Relaxed surfaces of MgV2O6 (C2/m)

Miller indices refer to the conventional cell with roughly a = 9.3 Å, b = 3.5 Å, c = 6.7 Å, beta = 111.8°. A slab's termination, or an adsorbate's site, needn't be the most stable one. Unless it was free, the lattice is the bulk crystal's, which may come from another functional.

A (310) slab (6 Mg, 36 O and 12 V atoms), relaxed in r2SCAN:
54
Lattice="6.7844 0 0 1.7156 6.7388 0 0 0 27.4586" pbc="T T F"
O 5.377 0.769 6.478
Mg 7.092 5.696 7.271
O 1.852 4.698 7.802
V 5.135 1.618 7.909
O 3.699 2.658 7.924
O 5.353 5.045 7.983
O 6.471 2.433 8.379
O 4.983 0.186 8.947
V 2.819 3.875 8.874
V 5.452 5.697 9.53
O 1.896 3.068 9.945
O 3.631 5.132 9.94
Mg 6.756 2.705 10.434
O 6.405 4.762 10.52
O 3.05 0.365 10.561
O 0.261 0.661 10.573
O 4.763 2.408 10.709
V 2.997 6.411 11.33
V 3.807 1.549 11.74
O 2.055 5.39 12.261
O 7.09 3.075 12.529
O 1.924 0.834 12.603
Mg 6.84 5.255 12.63
O 4.818 0.665 12.735
O 3.153 2.876 12.773
O 4.831 4.994 12.831
V 1.265 2.21 13.594
V 3.804 4.212 13.865
O 7.022 1.428 14.628
O 1.916 3.546 14.685
O 7.035 5.757 14.724
Mg 5.013 1.167 14.828
O 4.763 3.347 14.929
O 3.145 5.588 14.856
O 3.014 1.032 15.198
V 1.262 4.873 15.718
V 2.072 0.011 16.128
O 7.09 4.014 16.749
O 5.448 1.66 16.939
O 4.808 5.761 16.886
O 2.018 6.057 16.897
Mg 5.097 3.717 17.024
O 1.438 1.29 17.519
O 3.173 3.354 17.513
V 6.401 0.725 17.929
O 6.87 6.235 18.512
V 2.25 2.547 18.584
O 5.382 3.989 19.08
O 6.5 1.377 19.476
O 1.369 3.764 19.534
V 6.718 4.804 19.55
O 3.217 1.724 19.656
Mg 4.761 0.726 20.188
O 6.477 5.653 20.981

A (31-3) slab (8 Mg, 48 O and 16 V atoms), relaxed in r2SCAN with the first 30 atoms held:
72
Lattice="6.9537 0 0 -2.3724 8.0917 0 0 0 30.9401" pbc="T T F"
O -1.654 7.245 12.674
Mg 4.403 1.444 12.773
O 1.134 3.735 12.872
O 2.374 1.08 13.475
V 4.465 4.766 13.48
O 0.831 6.559 13.463
O 3.881 3.252 13.869
O 3.051 5.866 13.881
V -0.582 7.658 13.864
O 5.121 0.597 14.472
Mg 1.852 2.888 14.571
O -1.417 5.18 14.67
O -0.177 2.525 15.273
V 1.914 6.211 15.278
O -1.72 8.003 15.261
V 6.194 1.01 15.662
O 1.33 4.696 15.667
O 0.501 7.31 15.679
O 2.57 2.041 16.27
Mg -0.699 4.333 16.369
O 2.986 6.624 16.468
O 5.056 1.355 17.059
O 4.226 3.969 17.071
V -0.637 7.655 17.076
O 0.322 0.662 17.477
V 3.643 2.454 17.46
O -1.22 6.141 17.465
O 0.019 3.486 18.068
Mg 3.704 5.777 18.167
O 0.436 8.068 18.266
O -0.374 2.855 7.338
O 0.397 5.369 7.844
V 0.403 3.779 8.358
O 2.072 3.168 8.692
O 4.12 4.595 9.025
O 2.933 0.509 9.147
Mg 0.192 6.735 9.174
V 2.562 1.961 9.856
O -0.517 3.872 9.997
O -1.625 6.664 10.035
V 4.874 5.017 10.335
O 1.007 1.781 10.693
O 1.065 5.939 10.808
O 3.718 2.349 11
Mg -0.028 0.126 11.165
O 3.515 5.262 11.619
O 2.611 7.826 11.688
V 0.044 3.177 11.763
O 5.65 4.375 12.133
V 2.06 6.283 12.062
O 6.291 1.851 12.44
O 1.817 5.37 18.5
O 2.457 2.846 18.807
V 6.047 0.938 18.878
V 1.109 4.044 19.177
O 4.592 1.959 19.321
O 3.124 7.486 19.252
Mg 1.181 7.095 19.775
O 4.389 4.872 19.94
O 0.089 1.282 20.132
O 0.147 5.44 20.247
V 3.233 2.203 20.605
O 2.779 0.557 20.905
O 1.67 3.349 20.943
V -1.408 5.26 21.084
Mg 0.962 0.486 21.766
O -1.78 6.712 21.793
O 3.987 2.626 21.915
O -0.919 4.053 22.248
V 0.751 3.442 22.582
O 0.756 1.851 23.096
O 1.528 4.366 23.602

A (40-3) slab (7 Mg, 42 O and 14 V atoms), relaxed in r2SCAN:
63
Lattice="3.4387 0 0 1.7194 15.4975 0 0 0 29.7981" pbc="T T F"
O 3.439 5.941 7.281
O 3.439 3.626 8.605
V 3.439 5.339 8.736
O 3.439 14.782 8.954
Mg 1.719 2.529 9.226
O 1.719 5.78 9.301
O 1.719 12.764 9.264
O 3.439 1.225 9.413
V 1.719 15.013 9.532
O 1.719 10.358 10.504
V 1.719 12.052 10.718
O 3.439 5.842 10.9
O 1.719 3.377 11.044
Mg 3.439 9.262 11.164
O 1.719 14.692 11.151
O 1.719 7.944 11.324
O 3.439 12.348 11.286
V 1.719 6.247 11.352
O 1.719 1.174 12.508
V 1.719 2.833 12.598
O 1.719 5.776 12.94
O 1.719 12.197 12.884
O 3.439 9.898 13.032
Mg 1.719 15.443 13.019
O 3.439 3.255 13.099
V 3.439 12.559 13.398
O 3.439 14.224 13.527
O 3.439 7.654 14.472
V 3.439 9.315 14.588
O 1.719 3.113 14.704
O 3.439 0.819 14.849
Mg 1.719 6.395 14.899
O 3.439 11.971 14.949
O 1.719 9.677 15.095
V 3.439 3.474 15.21
O 3.439 5.135 15.326
O 1.719 14.063 16.271
V 3.439 0.231 16.4
O 3.439 9.534 16.699
O 3.439 2.892 16.766
Mg 3.439 12.845 16.779
O 1.719 0.593 16.914
O 1.719 7.014 16.858
V 1.719 9.956 17.2
O 1.719 11.616 17.29
V 1.719 6.543 18.446
O 3.439 0.441 18.512
O 1.719 4.846 18.474
Mg 3.439 3.528 18.634
O 3.439 13.596 18.647
O 1.719 9.413 18.754
O 3.439 6.947 18.898
V 1.719 0.738 19.08
O 1.719 2.431 19.294
V 3.439 13.274 20.266
O 3.439 11.565 20.385
O 1.719 0.026 20.534
O 1.719 7.01 20.497
Mg 1.719 10.26 20.572
O 1.719 13.505 20.844
V 3.439 7.451 21.062
O 3.439 9.164 21.193
O 3.439 6.849 22.517

A (201) slab (4 Mg, 24 O and 8 V atoms), relaxed in r2SCAN:
36
Lattice="3.4387 0 0 -1.7194 9.5422 0 0 0 27.4047" pbc="T T F"
O 0 2.927 7.357
O 0 7.785 8.67
O 0 0.287 8.87
V 0 2.543 8.882
O 1.719 1.906 9.219
V 0 9.327 9.305
Mg 0 6.015 9.57
O 0 4.061 9.729
O 1.719 6.386 10.532
O 0 9.103 10.97
O 0 1.852 11.576
O 1.719 3.955 11.972
V 0 3.358 12.214
V 1.719 6.084 12.204
Mg 1.719 9.508 12.242
O 0 5.573 12.383
O 1.719 7.582 12.939
O 1.719 0.354 13.524
O 0 3.145 13.881
O 1.719 5.459 14.466
O 0 7.468 15.022
V 1.719 0.141 15.19
Mg 1.719 3.533 15.163
V 1.719 6.957 15.201
O 1.719 9.086 15.433
O 1.719 1.647 15.829
O 0 3.938 16.434
O 1.719 6.656 16.872
O 0 8.98 17.676
Mg 0 7.026 17.835
V 0 3.714 18.1
O 0 1.593 18.186
V 1.719 0.956 18.523
O 1.719 3.212 18.534
O 0 5.257 18.735
O 1.719 0.572 20.048

A (110) slab (4 Mg, 24 O and 8 V atoms), relaxed in r2SCAN:
36
Lattice="4.9703 0 0 -2.3417 6.3674 0 0 0 26.3802" pbc="T T F"
O 1.319 3.679 7.399
O 1.564 0.862 7.473
V 2.357 2.224 7.898
O 3.996 1.831 7.979
O -1.128 4.673 8.367
Mg 0.048 0.048 8.549
V 0.333 4.093 8.856
O 1.839 2.566 9.522
O 1.126 5.446 9.483
O -0.194 3.293 10.523
O 0.474 0.438 10.555
V 1.315 1.786 11.094
O 2.798 1.25 11.572
Mg 1.477 5.866 11.598
O 2.46 4.1 11.721
V -0.959 3.658 12.118
O 0.471 2.22 12.607
O -0.197 5.041 12.648
O 4.227 0.014 13.732
O 3.559 2.835 13.774
V 0.019 1.397 14.262
O 1.57 0.955 14.659
O 1.232 3.805 14.808
Mg 0.212 5.557 14.782
V 2.716 3.269 15.287
O -1.414 4.617 15.825
O 4.225 1.762 15.858
O 2.191 2.489 16.858
O 0.562 5.976 16.897
V 3.697 0.962 17.524
Mg -0.988 5.007 17.832
O 0.188 0.382 18.014
O 0.034 3.224 18.401
V 1.673 2.831 18.482
O 2.466 4.193 18.907
O 2.711 1.376 18.982

A (210) slab (9 Mg, 54 O and 18 V atoms), relaxed in r2SCAN:
81
Lattice="6.7844 0 0 3.4312 11.0688 0 0 0 27.5831" pbc="T T F"
O 7.043 5.558 6.706
O 2.083 0.984 7.929
O 8.059 10.784 8.122
V 6.876 5.467 8.276
O 6.086 1.938 8.552
V 6.32 10.753 8.564
O 5.241 4.934 8.728
Mg 1.17 2.474 8.785
O 5.313 9.451 8.838
O 8.034 4.396 8.996
O 6.888 7.007 9.156
V 5.331 0.793 9.45
O 3.575 7.027 9.404
Mg 3.608 9 9.855
O 3.421 0.246 10.138
V 4.495 5.839 10.068
O 8.429 8.795 10.201
O 9.978 11.033 10.257
O 1.832 2.413 10.701
V 7.373 7.68 10.74
O 4.777 1.997 10.824
O 3.55 4.747 10.879
Mg 1.592 4.534 11.106
O 6.395 4.15 11.316
O 5.39 6.801 11.341
V 2.898 1.399 11.499
O 8.229 6.549 11.634
O 3.816 8.986 11.928
O 6.586 8.724 12.048
V 5.439 3.108 12.158
O 1.977 0.298 12.309
Mg 10.204 11.063 12.468
O 8.221 10.775 12.633
V 4.777 7.872 12.728
O 3.572 2.399 12.816
O 6.481 2.096 12.981
O 1.924 4.542 13.34
V 7.262 9.689 13.434
O 4.822 4.254 13.485
O 3.756 6.862 13.564
Mg 8.5 6.603 13.792
O 6.46 6.344 14.019
V 2.953 3.516 14.149
O 5.394 8.951 14.098
O 8.292 8.663 14.243
O 0.303 0.041 14.602
O 6.643 10.807 14.767
O 1.995 2.43 14.95
V 5.438 5.334 14.855
Mg 6.796 2.143 15.115
O 4.807 1.838 15.274
V 4.777 10.097 15.425
O 3.629 4.481 15.535
O 6.399 4.22 15.655
O 8.771 6.657 15.949
V 3.886 0.737 16.084
O 4.826 6.404 16.242
O 3.821 9.055 16.267
Mg 8.623 8.671 16.477
O 6.666 8.458 16.704
O 2.007 0.14 16.759
V 2.843 5.526 16.844
O 8.383 10.792 16.882
O 7.021 2.173 17.326
O 3.364 1.89 17.445
O 1.786 4.41 17.382
V 5.72 7.367 17.515
Mg 6.608 4.205 17.728
V 1.454 1.344 18.133
O 6.64 6.178 18.179
O 3.327 6.198 18.427
O 8.966 8.809 18.587
O 4.902 3.754 18.745
Mg 9.046 10.732 18.798
O 4.975 8.272 18.855
O 0.698 0.198 19.031
V 3.895 2.453 19.019
V 3.339 7.739 19.307
O 2.156 2.421 19.461
O 4.701 1.153 19.654
O 3.173 7.647 20.878

A (31-1) slab (6 Mg, 36 O and 12 V atoms), relaxed in r2SCAN:
54
Lattice="6.9537 0 0 -4.2246 6.325 0 0 0 28.8293" pbc="T T F"
O 4.505 3.62 7.319
O 0.156 2.987 7.642
O 6.706 0.268 8.229
V -1.376 3.66 8.475
V 0.558 1.635 8.716
O -0.978 5.272 8.888
Mg 0.909 5.761 9.004
O 1.959 1.307 9.568
O 1.756 4.14 9.616
O -0.58 2.33 9.865
O 4.308 3.35 9.942
O 4.568 0.487 10.66
V 2.839 3.961 10.833
Mg -1.687 6.113 10.781
V 5.147 1.968 11.198
O -3.668 5.503 11.309
O -0.893 4.521 11.839
O 3.756 2.654 12.113
O 1.593 3.482 12.161
O -0.714 1.686 12.406
O 2.012 0.697 12.867
V 0.153 4.164 13.067
Mg -4.215 6.324 13.272
V 2.57 2.145 13.456
O 0.73 5.626 13.622
O 3.463 4.679 14.18
O 1.186 2.813 14.416
O -1.007 3.678 14.414
O 3.669 1.812 14.649
O -0.552 0.865 15.207
V -2.392 4.346 15.373
Mg 4.393 0.167 15.557
V 0.025 2.327 15.762
O -1.834 5.794 15.962
O 0.893 4.805 16.423
O -1.414 3.008 16.668
O 3.376 3.837 16.717
O 1.071 1.97 16.99
O 3.846 0.988 17.52
V 1.985 4.523 17.631
Mg 1.865 0.378 18.048
V 4.293 2.53 17.996
O 2.564 6.004 18.169
O 2.824 3.141 18.887
O 0.758 4.161 18.965
O 5.376 2.351 19.213
O -1.78 5.184 19.261
Mg 6.223 0.73 19.825
O 1.156 1.219 19.941
V -0.38 4.856 20.113
V 1.554 2.831 20.354
O 0.426 6.223 20.601
O 0.023 3.504 21.187
O 2.627 2.871 21.51

A (311) slab (6 Mg, 36 O and 12 V atoms), relaxed in r2SCAN with the first 20 atoms held:
54
Lattice="6.9537 0 0 0.877 7.5553 0 0 0 27.7771" pbc="T T F"
V 2.668 4.673 11.472
O 1.53 3.448 12.229
V 2.612 1.614 12.454
O 5.998 4.41 12.64
O 3.251 5.507 12.795
Mg 5.28 6.286 12.926
O 7.309 7.066 13.057
O 3.685 0.608 13.211
V 7.07 3.404 13.398
O 1.199 1.569 13.623
O 5.933 2.179 14.154
V 0.062 0.345 14.379
O 3.447 3.141 14.566
O 0.7 4.237 14.72
Mg 2.729 5.017 14.851
O 4.758 5.797 14.982
O 2.011 6.894 15.137
V 4.52 2.134 15.323
O 5.602 0.3 15.548
V 5.341 6.631 16.305
O 1.374 5.018 7.536
O 4.119 7.156 8.818
O 4.364 2.219 9.029
V 0.919 4.689 9.007
O 6.836 6.714 8.957
O 6.071 4.34 9.274
Mg 2.592 1.42 9.353
O 1.626 3.196 9.38
V 5.314 6.241 9.539
V 5.07 3.043 10.234
O 4.028 4.796 10.335
O 1.547 5.675 10.587
O 6.172 1.982 10.916
Mg 7.527 7.525 10.967
O 5.563 6.878 11.091
O 1.893 0.785 11.165
O 3.679 2.83 11.562
O 3.453 0.919 16.215
O 5.239 2.964 16.612
O 2.446 4.426 16.686
Mg 0.482 3.778 16.81
O 0.96 1.766 16.861
O 6.463 5.628 17.19
O 3.981 6.508 17.442
V 2.062 0.705 17.543
V 2.695 5.063 18.238
O 5.506 0.553 18.397
Mg 4.54 2.329 18.424
O 1.938 6.964 18.503
O 2.768 1.529 18.748
O 1.173 4.59 18.82
V 7.09 6.615 18.77
O 3.89 4.148 18.959
O 6.636 6.286 20.241
